Relaxed crystal structures

Ti6CoAs2 (P-62m), relaxed in r2SCAN:
{"group": "P-62m", "cell": {"a": 6.958, "c": 3.322}, "sites": [["Ti", "3f", 0.4089, 0, 0], ["Ti", "3g", 0.752, 0, 0.5], ["Co", "1a", 0, 0, 0], ["As", "2d", "1/3", "2/3", 0.5]]}

HeTi6Cr6As6 (Amm2), no spin, relaxed in r2SCAN:
{"group": "Amm2", "cell": {"a": 6.824, "b": 11.373, "c": 6.678}, "sites": [["He", "2a", 0, 0, 0], ["Ti", "2a", 0, 0, 0.2549], ["Ti", "2b", 0.5, 0, 0.184], ["Ti", "4d", 0, 0.2114, 0.7974], ["Ti", "4e", 0.5, 0.1991, 0.7945], ["Cr", "4c", 0.2975, 0, 0.8486], ["Cr", "8f", 0.234, 0.1278, 0.4742], ["As", "2a", 0, 0, 0.6404], ["As", "2b", 0.5, 0, 0.5658], ["As", "8f", 0.2515, 0.1652, 0.0974]]}

Ti3FeAs2 (Pmc21), relaxed in r2SCAN:
{"group": "Pmc2_1", "cell": {"a": 3.534, "b": 7.822, "c": 6.535}, "sites": [["Ti", "2a", 0, 0.4199, 0.025], ["Ti", "2b", 0.5, 0.0795, 0.9195], ["Ti", "2b", 0.5, 0.6944, 0.8499], ["Fe", "2a", 0, 0.8109, 0.1125], ["As", "2a", 0, 0.8916, 0.7151], ["As", "2b", 0.5, 0.6168, 0.2307]]}
